Relaxed structures from a DFT study of Co on W's site in free-standing monolayer 2H-WSe2

They can include metastable forms and reference structures, such as a clean host or a free molecule. Learned potentials proposed many of the starting structures, and made any amorphous part.

A slab (CoSe72W35, charge +1, net moment 4 μB), relaxed in HSE06:
108
Lattice="19.7233 0 0 -9.8616 17.0809 0 0 0 19" pbc="T T F"
Se 6.57 1.896 7.837
Se 9.856 1.898 7.834
Se 13.138 1.899 7.837
Se 16.42 1.903 7.843
Se 4.927 4.741 7.837
Se 8.214 4.742 7.838
Se 11.5 4.744 7.838
Se -1.647 4.786 7.81
Se 1.642 4.784 7.818
Se 14.785 4.754 7.837
Se -3.291 7.599 7.837
Se 0 7.606 7.84
Se 3.291 7.599 7.838
Se 6.572 7.586 7.834
Se 9.859 7.587 7.838
Se 13.146 7.59 7.834
Se -4.926 10.431 7.837
Se -1.639 10.441 7.834
Se 1.646 10.443 7.835
Se 4.932 10.437 7.837
Se 8.214 10.428 7.838
Se 11.51 10.427 7.837
Se -6.54 13.261 7.81
Se -3.274 13.277 7.84
Se 0.006 13.285 7.835
Se 3.291 13.287 7.843
Se 6.563 13.278 7.818
Se 9.859 13.269 7.844
Se -4.896 16.11 7.818
Se -1.635 16.131 7.838
Se 1.643 16.133 7.837
Se 4.919 16.126 7.818
Se -0.012 1.914 7.9
Se 3.264 1.884 7.855
Se -8.21 16.113 7.901
Se 8.257 16.154 7.902
W 9.864 0.005 9.5
W 16.375 0 9.5
Co 0.243 0.137 9.5
W 4.925 2.843 9.5
W 8.213 2.842 9.5
W 11.495 2.846 9.5
W 1.629 2.927 9.5
W 14.777 2.857 9.5
W 18.021 2.937 9.5
W -3.287 5.702 9.5
W -0.001 5.703 9.5
W 3.285 5.698 9.5
W 6.568 5.691 9.5
W 9.858 5.691 9.5
W 13.144 5.698 9.5
W -1.647 8.549 9.5
W 1.647 8.549 9.5
W 4.936 8.539 9.5
W 8.212 8.532 9.5
W 11.507 8.534 9.5
W 14.788 8.538 9.5
W -6.567 11.383 9.5
W -3.281 11.38 9.5
W 0.004 11.389 9.5
W 3.289 11.385 9.5
W 6.573 11.39 9.5
W 9.863 11.368 9.5
W 11.555 14.138 9.5
W -4.923 14.228 9.5
W -1.633 14.232 9.5
W 1.642 14.236 9.5
W 4.944 14.241 9.5
W 8.188 14.18 9.5
W -6.511 17.027 9.5
W -3.284 17.076 9.5
W 3.289 17.078 9.5
Se -0.012 1.913 11.099
Se 3.264 1.884 11.144
Se -8.21 16.113 11.099
Se 8.257 16.154 11.098
Se 6.57 1.896 11.162
Se 9.856 1.898 11.166
Se 13.138 1.899 11.162
Se 16.42 1.903 11.157
Se 4.927 4.741 11.162
Se 8.214 4.742 11.161
Se 11.5 4.744 11.162
Se -1.647 4.786 11.19
Se 1.642 4.784 11.182
Se 14.785 4.754 11.163
Se -3.291 7.599 11.163
Se 0 7.606 11.16
Se 3.291 7.599 11.162
Se 6.572 7.586 11.165
Se 9.859 7.587 11.162
Se 13.146 7.59 11.166
Se -4.926 10.431 11.163
Se -1.639 10.441 11.166
Se 1.646 10.443 11.165
Se 4.932 10.437 11.162
Se 8.214 10.428 11.162
Se 11.51 10.427 11.163
Se -6.54 13.261 11.19
Se -3.274 13.277 11.16
Se 0.006 13.285 11.165
Se 3.291 13.287 11.157
Se 6.563 13.278 11.182
Se 9.858 13.269 11.156
Se -4.896 16.111 11.182
Se -1.635 16.131 11.162
Se 1.644 16.133 11.162
Se 4.919 16.126 11.182

A slab (CoSe72W35, charge +1), relaxed in HSE06:
108
Lattice="19.7233 0 0 -9.8616 17.0809 0 0 0 19" pbc="T T F"
Se 3.276 1.89 7.842
Se 6.57 1.896 7.839
Se 9.856 1.898 7.835
Se 13.138 1.899 7.839
Se 16.417 1.916 7.835
Se 4.926 4.743 7.838
Se 8.213 4.742 7.838
Se 11.499 4.745 7.837
Se -1.648 4.783 7.813
Se 1.637 4.768 7.822
Se 14.783 4.756 7.837
Se -3.291 7.599 7.837
Se 0.001 7.603 7.84
Se 3.288 7.595 7.838
Se 6.571 7.586 7.835
Se 9.858 7.587 7.838
Se 13.145 7.59 7.835
Se -4.927 10.432 7.837
Se -1.639 10.441 7.836
Se 1.647 10.443 7.836
Se 4.933 10.438 7.838
Se 8.212 10.428 7.838
Se 11.509 10.426 7.838
Se -6.541 13.263 7.812
Se -3.276 13.28 7.84
Se 0.006 13.286 7.836
Se 3.293 13.288 7.845
Se 6.563 13.283 7.809
Se 9.868 13.263 7.838
Se -4.912 16.115 7.822
Se -1.639 16.132 7.838
Se 1.646 16.135 7.838
Se 4.928 16.125 7.812
Se -0.025 1.877 7.927
Se -8.233 16.114 7.919
Se 8.329 16.191 7.985
W 9.863 0.004 9.5
W 16.359 0.026 9.5
Co 0.146 0.08 9.5
W 4.923 2.844 9.5
W 8.214 2.844 9.5
W 11.495 2.846 9.5
W 1.651 2.9 9.5
W 14.778 2.859 9.5
W 18.018 2.929 9.5
W -3.289 5.703 9.5
W -0.005 5.7 9.5
W 3.281 5.695 9.5
W 6.569 5.691 9.5
W 9.856 5.691 9.5
W 13.142 5.698 9.5
W -1.646 8.547 9.5
W 1.647 8.548 9.5
W 4.933 8.539 9.5
W 8.212 8.533 9.5
W 11.505 8.533 9.5
W 14.788 8.538 9.5
W -6.568 11.384 9.5
W -3.283 11.382 9.5
W 0.004 11.39 9.5
W 3.291 11.385 9.5
W 6.574 11.396 9.5
W 9.861 11.369 9.5
W 11.552 14.138 9.5
W -4.927 14.227 9.5
W -1.634 14.234 9.5
W 1.644 14.239 9.5
W 4.951 14.244 9.5
W 8.19 14.156 9.5
W -6.521 17.062 9.5
W -3.288 17.075 9.5
W 3.297 17.076 9.5
Se 8.329 16.191 11.015
Se -0.025 1.877 11.073
Se -8.233 16.114 11.082
Se 3.275 1.89 11.158
Se 6.57 1.896 11.161
Se 9.856 1.898 11.165
Se 13.138 1.899 11.161
Se 16.417 1.916 11.165
Se 4.926 4.743 11.162
Se 8.213 4.742 11.162
Se 11.499 4.744 11.163
Se -1.648 4.783 11.187
Se 1.637 4.768 11.178
Se 14.783 4.756 11.163
Se -3.291 7.599 11.163
Se 0.001 7.603 11.16
Se 3.288 7.595 11.162
Se 6.571 7.586 11.165
Se 9.858 7.587 11.162
Se 13.145 7.59 11.166
Se -4.927 10.432 11.163
Se -1.639 10.441 11.164
Se 1.647 10.443 11.165
Se 4.933 10.438 11.162
Se 8.212 10.428 11.162
Se 11.509 10.426 11.162
Se -6.541 13.263 11.188
Se -3.276 13.28 11.16
Se 0.006 13.286 11.165
Se 3.293 13.288 11.155
Se 6.563 13.283 11.191
Se 9.868 13.263 11.162
Se -4.912 16.115 11.178
Se -1.639 16.132 11.162
Se 1.646 16.135 11.162
Se 4.928 16.125 11.188

A slab (CoSe72W35, net moment 3 μB), relaxed in HSE06:
108
Lattice="19.7233 0 0 -9.8616 17.0809 0 0 0 19" pbc="T T F"
Se 3.285 1.901 7.846
Se 6.579 1.896 7.839
Se 9.862 1.898 7.837
Se 13.145 1.896 7.839
Se 16.439 1.901 7.846
Se 4.932 4.748 7.839
Se 8.219 4.745 7.839
Se 11.505 4.745 7.839
Se 14.791 4.748 7.839
Se -1.644 4.767 7.825
Se 1.644 4.767 7.825
Se -3.288 7.595 7.838
Se 0 7.597 7.841
Se 3.289 7.595 7.838
Se 6.575 7.591 7.837
Se 9.862 7.591 7.84
Se 13.148 7.591 7.837
Se -4.927 10.434 7.838
Se -1.641 10.437 7.837
Se 1.641 10.437 7.836
Se 4.927 10.434 7.838
Se 8.217 10.437 7.839
Se 11.506 10.437 7.839
Se -6.55 13.272 7.824
Se -3.277 13.278 7.84
Se 0 13.281 7.837
Se 3.277 13.278 7.839
Se 6.55 13.272 7.824
Se 9.862 13.292 7.846
Se -4.899 16.113 7.817
Se -1.637 16.129 7.837
Se 1.637 16.13 7.837
Se 4.899 16.113 7.817
Se 0 1.885 7.889
Se -8.216 16.142 7.906
Se 8.216 16.142 7.906
W 9.862 0.001 9.5
W 4.937 2.849 9.5
W 8.22 2.845 9.5
W 11.503 2.845 9.5
W 14.786 2.849 9.5
W -1.664 2.901 9.499
W 1.664 2.901 9.499
W -3.285 5.701 9.5
W 0 5.698 9.5
W 3.286 5.701 9.5
W 6.576 5.696 9.501
W 9.862 5.693 9.501
W 13.148 5.696 9.5
W -1.645 8.544 9.501
W 1.646 8.544 9.501
W 4.933 8.539 9.5
W 8.217 8.54 9.5
W 11.507 8.54 9.5
W 14.791 8.539 9.5
W -6.568 11.384 9.5
W -3.282 11.381 9.501
W 0 11.385 9.501
W 3.283 11.381 9.5
W 6.569 11.384 9.5
W 9.862 11.386 9.5
W -8.171 14.195 9.501
W -4.92 14.228 9.5
W -1.637 14.232 9.5
W 1.637 14.232 9.5
W 4.92 14.228 9.5
W 8.171 14.195 9.5
Co 9.862 16.854 9.502
W -6.491 17.072 9.5
W -3.28 17.074 9.5
W 3.28 17.074 9.5
W 6.492 17.072 9.499
Se 0 1.883 11.109
Se -8.214 16.14 11.096
Se 8.214 16.14 11.096
Se 3.284 1.901 11.153
Se 6.579 1.896 11.162
Se 9.862 1.898 11.163
Se 13.145 1.896 11.161
Se 16.439 1.9 11.153
Se 4.932 4.747 11.161
Se 8.219 4.745 11.162
Se 11.505 4.745 11.162
Se 14.791 4.747 11.161
Se -1.644 4.766 11.175
Se 1.644 4.766 11.175
Se -3.288 7.595 11.163
Se 0 7.597 11.16
Se 3.289 7.595 11.163
Se 6.575 7.591 11.163
Se 9.862 7.591 11.161
Se 13.148 7.591 11.163
Se -4.927 10.434 11.163
Se -1.641 10.437 11.165
Se 1.642 10.437 11.164
Se 4.928 10.434 11.162
Se 8.217 10.438 11.161
Se 11.506 10.438 11.161
Se -6.549 13.271 11.176
Se -3.277 13.278 11.161
Se 0 13.281 11.164
Se 3.277 13.278 11.161
Se 6.549 13.271 11.176
Se 9.862 13.292 11.155
Se -4.9 16.113 11.183
Se -1.637 16.13 11.163
Se 1.637 16.13 11.163
Se 4.9 16.113 11.183

A slab (CoSe72W35, net moment 3 μB), relaxed in HSE06:
108
Lattice="19.7233 0 0 -9.8616 17.0809 0 0 0 19" pbc="T T F"
Se 3.293 1.898 7.844
Se 6.58 1.897 7.838
Se 9.862 1.898 7.836
Se 13.144 1.897 7.839
Se 16.433 1.897 7.847
Se 4.931 4.749 7.84
Se 8.218 4.745 7.839
Se 11.505 4.745 7.839
Se 14.792 4.749 7.84
Se -1.639 4.776 7.808
Se 1.639 4.774 7.81
Se -3.29 7.597 7.839
Se 0 7.601 7.843
Se 3.29 7.597 7.838
Se 6.574 7.592 7.837
Se 9.862 7.59 7.838
Se 13.149 7.592 7.837
Se -4.93 10.438 7.837
Se -1.643 10.44 7.836
Se 1.643 10.44 7.836
Se 4.93 10.438 7.837
Se 8.214 10.434 7.841
Se 11.509 10.433 7.841
Se -6.564 13.283 7.828
Se -3.282 13.281 7.841
Se 0 13.284 7.836
Se 3.282 13.28 7.841
Se 6.565 13.284 7.827
Se 9.862 13.265 7.825
Se -4.907 16.116 7.815
Se -1.64 16.131 7.839
Se 1.64 16.131 7.839
Se 4.906 16.114 7.812
Se -8.248 16.157 7.932
Se 8.254 16.161 7.938
Se -0.001 1.835 7.967
W 9.862 0.002 9.5
W 4.94 2.849 9.5
W 8.221 2.846 9.5
W 11.502 2.845 9.5
W 14.784 2.85 9.5
W -1.687 2.936 9.5
W 1.691 2.93 9.5
W -3.278 5.699 9.5
W -0.001 5.695 9.5
W 3.278 5.699 9.5
W 6.574 5.697 9.5
W 9.862 5.694 9.5
W 13.149 5.697 9.5
W -4.933 8.543 9.5
W -1.647 8.547 9.5
W 1.648 8.547 9.5
W 4.933 8.543 9.5
W 8.217 8.536 9.5
W 11.506 8.536 9.5
W -6.567 11.389 9.5
W -3.286 11.383 9.5
W 0 11.388 9.5
W 3.286 11.382 9.5
W 6.567 11.39 9.5
W 9.862 11.382 9.5
W -4.925 14.237 9.5
W -1.639 14.232 9.5
W 1.639 14.233 9.5
W 4.926 14.238 9.5
W 8.219 14.167 9.5
W 11.504 14.171 9.5
Co 9.875 17.014 9.5
W -6.497 17.07 9.5
W -3.285 17.076 9.5
W 3.287 17.075 9.5
W 6.491 17.066 9.5
Se -0.001 1.835 11.033
Se -8.249 16.157 11.068
Se 8.254 16.161 11.061
Se 3.293 1.898 11.156
Se 6.58 1.898 11.161
Se 9.862 1.898 11.163
Se 13.144 1.897 11.161
Se 16.433 1.897 11.153
Se 4.931 4.749 11.159
Se 8.218 4.745 11.161
Se 11.505 4.745 11.16
Se 14.792 4.749 11.16
Se -1.639 4.776 11.192
Se 1.639 4.773 11.19
Se -3.29 7.597 11.161
Se 0 7.601 11.157
Se 3.29 7.597 11.162
Se 6.574 7.592 11.163
Se 9.862 7.59 11.162
Se 13.149 7.592 11.163
Se -4.93 10.438 11.163
Se -1.643 10.44 11.164
Se 1.643 10.44 11.164
Se 4.93 10.438 11.163
Se 8.214 10.434 11.159
Se 11.509 10.433 11.16
Se -6.564 13.283 11.172
Se -3.282 13.281 11.159
Se 0 13.284 11.164
Se 3.282 13.28 11.159
Se 6.564 13.283 11.173
Se 9.862 13.265 11.176
Se -4.907 16.116 11.184
Se -1.64 16.131 11.161
Se 1.64 16.131 11.161
Se 4.906 16.114 11.188

A slab (CoSe72W35, net moment 1 μB), relaxed in HSE06:
108
Lattice="19.7233 0 0 -9.8616 17.0809 0 0 0 19" pbc="T T F"
Se -6.505 13.22 7.717
Se 6.537 13.253 7.73
Se 9.865 13.259 7.729
Se -8.106 16.038 7.672
Se 8.183 16.103 7.733
Se 3.22 1.922 7.839
Se 6.554 1.903 7.801
Se 9.856 1.901 7.797
Se 13.154 1.909 7.807
Se 16.467 1.945 7.845
Se 4.911 4.736 7.814
Se 8.207 4.737 7.799
Se 11.504 4.74 7.8
Se 14.797 4.749 7.818
Se -3.278 7.587 7.804
Se 0.001 7.585 7.82
Se 3.278 7.586 7.804
Se 6.564 7.575 7.789
Se 9.857 7.575 7.784
Se 13.153 7.576 7.79
Se -4.909 10.412 7.774
Se -1.63 10.428 7.789
Se 1.643 10.432 7.79
Se 4.922 10.424 7.779
Se 8.208 10.416 7.761
Se 11.515 10.41 7.757
Se -3.257 13.27 7.77
Se 0.008 13.283 7.783
Se 3.279 13.282 7.778
Se -4.892 16.119 7.758
Se -1.635 16.135 7.786
Se 1.642 16.139 7.789
Se 4.91 16.133 7.756
Se -1.636 4.747 7.857
Se 1.619 4.736 7.858
Se -0.034 1.769 8.066
Co 9.965 16.602 9.21
W 16.372 0.018 9.432
W 8.213 8.533 9.439
W 11.504 8.533 9.439
W -6.561 11.366 9.419
W -3.277 11.381 9.44
W 3.289 11.386 9.443
W 6.574 11.386 9.425
W 9.865 11.37 9.403
W -8.134 14.175 9.358
W -4.916 14.208 9.416
W -1.633 14.232 9.443
W 1.645 14.237 9.445
W 4.938 14.231 9.424
W 8.171 14.207 9.369
W -6.536 17.053 9.413
W -3.284 17.073 9.448
W 9.861 0.001 9.454
W 4.911 2.838 9.476
W 8.208 2.841 9.46
W 11.497 2.844 9.463
W 14.786 2.857 9.486
W -3.297 5.717 9.488
W -0.006 5.719 9.517
W 3.286 5.709 9.482
W 6.566 5.688 9.463
W 9.855 5.687 9.456
W 13.143 5.694 9.466
W -4.931 8.537 9.452
W -1.643 8.55 9.469
W 4.931 8.54 9.453
W 1.646 8.551 9.468
W 0.006 11.391 9.451
W 3.289 17.077 9.451
W -1.669 2.916 9.589
W 1.616 2.891 9.579
Se -8.267 16.113 10.947
Se 8.323 16.209 10.914
Se 9.872 13.302 11.018
Se 3.275 1.853 11.139
Se 6.567 1.884 11.122
Se 9.853 1.893 11.122
Se 13.134 1.889 11.126
Se 4.93 4.741 11.135
Se 8.213 4.74 11.121
Se 11.495 4.744 11.123
Se 14.776 4.758 11.143
Se -3.297 7.62 11.135
Se 0.002 7.633 11.148
Se 3.296 7.614 11.131
Se 6.577 7.594 11.114
Se 9.858 7.594 11.105
Se 13.139 7.599 11.115
Se -4.93 10.44 11.101
Se 4.941 10.447 11.102
Se 8.227 10.445 11.083
Se 11.501 10.442 11.083
Se -1.641 10.454 11.117
Se 1.651 10.455 11.118
Se -6.557 13.262 11.081
Se -3.282 13.28 11.096
Se 0.006 13.289 11.11
Se 3.298 13.289 11.096
Se 6.587 13.293 11.086
Se -4.928 16.097 11.093
Se -1.643 16.125 11.111
Se 1.645 16.129 11.113
Se 4.93 16.11 11.112
Se 16.409 1.882 11.161
Se -1.671 4.831 11.199
Se 1.659 4.813 11.186
Se -0.019 2.106 11.328

A slab (CoSe72W35, net moment 5 μB), relaxed in HSE06:
108
Lattice="19.7233 0 0 -9.8616 17.0809 0 0 0 19" pbc="T T F"
Se 3.3 1.905 7.844
Se 6.585 1.9 7.839
Se 9.865 1.899 7.836
Se 13.146 1.896 7.839
Se 8.223 4.747 7.838
Se 11.508 4.746 7.84
Se 14.794 4.747 7.839
Se -1.637 4.778 7.81
Se 1.649 4.78 7.819
Se 4.938 4.753 7.839
Se -3.288 7.595 7.839
Se 0.001 7.602 7.841
Se 3.29 7.598 7.836
Se 6.577 7.593 7.837
Se 9.864 7.593 7.84
Se 13.15 7.592 7.836
Se -4.928 10.436 7.84
Se -1.642 10.439 7.835
Se 1.64 10.439 7.836
Se 4.924 10.431 7.837
Se 8.215 10.437 7.839
Se 11.508 10.439 7.839
Se -6.542 13.273 7.809
Se -3.277 13.281 7.841
Se -0.001 13.281 7.835
Se 3.275 13.278 7.841
Se 6.538 13.262 7.815
Se -4.899 16.119 7.818
Se -1.636 16.131 7.836
Se 1.634 16.129 7.837
Se 4.893 16.112 7.815
Se 0.013 1.898 7.905
Se 16.44 1.888 7.857
Se 9.855 13.293 7.856
Se -8.212 16.142 7.904
Se 8.196 16.119 7.888
W 9.861 0.002 9.5
Co 0.15 0.088 9.499
W 8.226 2.849 9.5
W 11.505 2.845 9.5
W 14.786 2.85 9.5
W -1.671 2.937 9.501
W 1.684 2.924 9.499
W 4.944 2.854 9.5
W -3.278 5.696 9.5
W 0.001 5.701 9.5
W 3.288 5.706 9.5
W 6.58 5.699 9.5
W 9.865 5.695 9.5
W 13.152 5.698 9.5
W -1.645 8.548 9.5
W 1.648 8.547 9.5
W 4.933 8.538 9.5
W 8.217 8.541 9.5
W 11.511 8.541 9.5
W 14.791 8.539 9.5
W -6.568 11.394 9.5
W -3.282 11.382 9.5
W -0.002 11.386 9.5
W 3.28 11.379 9.5
W 6.561 11.382 9.5
W 9.861 11.379 9.5
W -8.153 14.165 9.5
W -4.925 14.231 9.5
W -1.636 14.234 9.5
W 1.633 14.231 9.5
W 4.921 14.228 9.5
W 8.144 14.172 9.5
W 6.485 17.047 9.5
W -6.486 17.077 9.5
W -3.276 17.075 9.5
W 3.276 17.072 9.5
Se 0.012 1.899 11.096
Se 16.44 1.888 11.144
Se 9.855 13.294 11.144
Se -8.213 16.144 11.093
Se 8.196 16.119 11.113
Se 3.299 1.905 11.155
Se 6.585 1.9 11.161
Se 9.864 1.899 11.164
Se 13.146 1.896 11.162
Se 8.223 4.747 11.162
Se 11.508 4.746 11.16
Se 14.794 4.747 11.161
Se -1.638 4.779 11.191
Se 1.648 4.778 11.181
Se 4.938 4.752 11.161
Se -3.288 7.595 11.161
Se 0.001 7.602 11.159
Se 3.29 7.598 11.164
Se 6.577 7.593 11.164
Se 9.864 7.593 11.16
Se 13.15 7.592 11.165
Se -4.928 10.436 11.161
Se -1.642 10.439 11.166
Se 1.64 10.439 11.165
Se 4.924 10.431 11.163
Se 8.215 10.437 11.162
Se 11.508 10.439 11.161
Se -6.542 13.273 11.191
Se -3.277 13.281 11.159
Se -0.002 13.282 11.165
Se 3.275 13.278 11.16
Se 6.538 13.262 11.186
Se -4.898 16.119 11.181
Se -1.636 16.131 11.164
Se 1.634 16.129 11.163
Se 4.893 16.112 11.186

A slab (CoSe72W35, net moment 1 μB), relaxed in HSE06:
108
Lattice="19.7233 0 0 -9.8616 17.0809 0 0 0 19" pbc="T T F"
Se 3.283 1.902 7.845
Se 6.578 1.897 7.839
Se 9.862 1.899 7.837
Se 13.148 1.898 7.839
Se 4.931 4.748 7.839
Se 8.219 4.744 7.839
Se 11.506 4.745 7.839
Se -1.645 4.778 7.82
Se 1.643 4.768 7.826
Se 14.793 4.75 7.839
Se -3.288 7.6 7.837
Se 0.001 7.601 7.84
Se 3.289 7.597 7.837
Se 6.575 7.59 7.837
Se 9.862 7.59 7.839
Se 13.149 7.591 7.837
Se -4.926 10.435 7.837
Se -1.64 10.44 7.835
Se 1.642 10.44 7.836
Se 4.928 10.434 7.837
Se 8.218 10.435 7.839
Se 11.508 10.435 7.839
Se -6.546 13.268 7.819
Se -3.277 13.281 7.84
Se 0.001 13.284 7.836
Se 3.279 13.279 7.839
Se 6.55 13.269 7.823
Se 9.863 13.286 7.847
Se -4.906 16.115 7.818
Se -1.638 16.132 7.837
Se 1.639 16.132 7.838
Se 4.904 16.114 7.818
Se -0.005 1.883 7.899
Se 16.443 1.9 7.851
Se -8.226 16.136 7.908
Se 8.205 16.127 7.89
W 9.862 0.003 9.5
W 4.935 2.85 9.5
W 8.22 2.846 9.5
W 11.504 2.845 9.5
W -1.661 2.921 9.501
W 1.665 2.902 9.501
W 14.789 2.853 9.5
W -3.285 5.707 9.5
W -0.002 5.702 9.5
W 3.286 5.704 9.5
W 6.575 5.696 9.5
W 9.862 5.693 9.5
W 13.149 5.696 9.5
W -4.932 8.541 9.5
W -1.644 8.548 9.5
W 1.647 8.547 9.5
W 4.932 8.539 9.5
W 8.217 8.539 9.5
W 11.508 8.539 9.5
W -6.566 11.384 9.5
W -3.282 11.383 9.5
W 0.001 11.388 9.5
W 3.284 11.382 9.5
W 6.569 11.383 9.5
W 9.863 11.381 9.5
W -8.164 14.183 9.5
W -4.923 14.229 9.5
W -1.636 14.234 9.5
W 1.638 14.234 9.5
W 4.923 14.229 9.5
W 8.172 14.187 9.5
Co 9.847 16.853 9.5
W -6.497 17.079 9.5
W -3.282 17.074 9.5
W 3.285 17.075 9.5
W 6.494 17.071 9.5
Se -0.005 1.885 11.104
Se -8.226 16.136 11.092
Se 8.206 16.127 11.109
Se 3.284 1.902 11.156
Se 6.578 1.897 11.161
Se 9.862 1.899 11.163
Se 13.148 1.898 11.161
Se 16.443 1.9 11.15
Se 4.931 4.749 11.161
Se 8.219 4.745 11.161
Se 11.506 4.745 11.161
Se -1.645 4.779 11.181
Se 1.643 4.769 11.175
Se 14.793 4.75 11.162
Se -3.288 7.6 11.163
Se 0.001 7.601 11.16
Se 3.289 7.597 11.163
Se 6.575 7.591 11.163
Se 9.862 7.59 11.161
Se 13.149 7.592 11.163
Se -4.926 10.435 11.162
Se -1.64 10.44 11.164
Se 1.642 10.44 11.164
Se 4.928 10.434 11.162
Se 8.218 10.435 11.161
Se 11.508 10.435 11.161
Se -6.546 13.268 11.18
Se -3.277 13.281 11.16
Se 0.001 13.284 11.164
Se 3.279 13.279 11.16
Se 6.55 13.269 11.177
Se 9.863 13.286 11.153
Se -4.905 16.115 11.182
Se -1.638 16.132 11.162
Se 1.639 16.132 11.162
Se 4.904 16.114 11.182

A slab (CoSe72W35, charge -1, net moment 4 μB), relaxed in r2SCAN+rVV10:
108
Lattice="19.7951 0 0 -9.8975 17.143 0 0 0 19" pbc="T T F"
Se 6.581 1.897 7.839
Se 9.889 1.902 7.836
Se 13.192 1.905 7.834
Se 16.492 1.913 7.832
Se 4.934 4.749 7.84
Se -1.659 4.799 7.824
Se 1.644 4.793 7.829
Se 8.238 4.755 7.84
Se 11.541 4.76 7.836
Se 14.842 4.769 7.835
Se -3.301 7.631 7.833
Se 0 7.635 7.836
Se 3.299 7.626 7.837
Se 6.593 7.612 7.837
Se 9.893 7.614 7.837
Se 13.195 7.618 7.836
Se -4.94 10.469 7.833
Se -1.643 10.48 7.835
Se 1.654 10.482 7.833
Se 4.952 10.478 7.833
Se 8.247 10.471 7.836
Se 11.552 10.468 7.836
Se -6.571 13.306 7.827
Se -3.285 13.324 7.836
Se 0.008 13.333 7.833
Se 3.306 13.336 7.834
Se 6.605 13.337 7.827
Se 9.904 13.322 7.832
Se -4.925 16.168 7.83
Se -1.643 16.186 7.837
Se 1.653 16.191 7.832
Se 4.955 16.192 7.825
Se -0.025 1.946 7.857
Se 3.251 1.876 7.863
Se -8.221 16.145 7.853
Se 8.296 16.218 7.877
W 16.476 0.015 9.494
Co 0.102 0.058 9.497
W 4.928 2.844 9.504
W 8.236 2.848 9.502
W 1.599 2.911 9.502
W 11.539 2.855 9.499
W 14.841 2.863 9.497
W 18.103 2.918 9.499
W -3.304 5.736 9.499
W -0.005 5.736 9.501
W 3.295 5.723 9.503
W 6.586 5.707 9.503
W 9.891 5.71 9.501
W 13.192 5.714 9.5
W -4.947 8.572 9.501
W -1.65 8.58 9.501
W 1.65 8.582 9.501
W 4.949 8.574 9.501
W 8.243 8.565 9.5
W 11.545 8.566 9.501
W -6.582 11.413 9.501
W -3.292 11.422 9.502
W 0.007 11.432 9.5
W 3.303 11.43 9.498
W 6.596 11.432 9.497
W 9.901 11.42 9.499
W 11.576 14.219 9.499
W -4.931 14.27 9.502
W -1.639 14.28 9.501
W 1.654 14.287 9.498
W 4.957 14.29 9.495
W 8.255 14.259 9.495
W -6.577 17.071 9.502
W -3.293 17.134 9.503
W 0.003 17.141 9.5
W 3.302 17.138 9.496
Se -0.029 1.948 11.146
Se 3.249 1.875 11.142
Se -8.226 16.147 11.143
Se 8.294 16.218 11.113
Se 6.582 1.897 11.166
Se 9.892 1.902 11.164
Se 13.194 1.904 11.16
Se 16.49 1.91 11.162
Se 4.934 4.75 11.166
Se -1.661 4.798 11.176
Se 1.642 4.792 11.175
Se 8.239 4.756 11.164
Se 11.542 4.759 11.164
Se 14.842 4.767 11.163
Se -3.301 7.629 11.169
Se 0 7.635 11.167
Se 3.3 7.628 11.166
Se 6.593 7.614 11.165
Se 9.893 7.615 11.165
Se 13.195 7.617 11.165
Se -4.94 10.468 11.17
Se -1.642 10.48 11.167
Se 1.656 10.483 11.167
Se 4.952 10.481 11.164
Se 8.246 10.473 11.161
Se 11.55 10.469 11.164
Se -6.573 13.306 11.176
Se -3.284 13.324 11.168
Se 0.01 13.334 11.166
Se 3.308 13.337 11.159
Se 6.604 13.339 11.165
Se 9.901 13.323 11.165
Se -4.925 16.168 11.175
Se -1.641 16.186 11.165
Se 1.656 16.191 11.163
Se 4.955 16.191 11.165
